Relaxed crystal structures

Dy6MoO12 (R-3), relaxed in r2SCAN+rVV10:
{"group": "R-3", "cell": {"a": 9.715, "c": 9.291}, "sites": [["Dy", "18f", 0.0428, 0.2557, 0.6433], ["Mo", "3a", 0, 0, 0], ["O", "18f", 0.0332, 0.2231, 0.4002], ["O", "18f", 0.039, 0.1837, 0.8878]]}

Pr6MoO12 (R-3), relaxed in r2SCAN+rVV10:
{"group": "R-3", "cell": {"a": 10.185, "c": 9.784}, "sites": [["Pr", "18f", 0.0478, 0.2579, 0.646], ["Mo", "3a", 0, 0, 0], ["O", "18f", 0.0382, 0.2263, 0.4035], ["O", "18f", 0.0412, 0.1775, 0.8926]]}

PbBi6O12 (R-3), relaxed in r2SCAN+rVV10:
{"group": "R-3", "cell": {"a": 10.264, "c": 9.548}, "sites": [["Pb", "3a", 0, 0, 0], ["Bi", "18f", 0.0463, 0.2493, 0.6583], ["O", "18f", 0.0377, 0.2083, 0.3854], ["O", "18f", 0.0422, 0.1996, 0.8841]]}
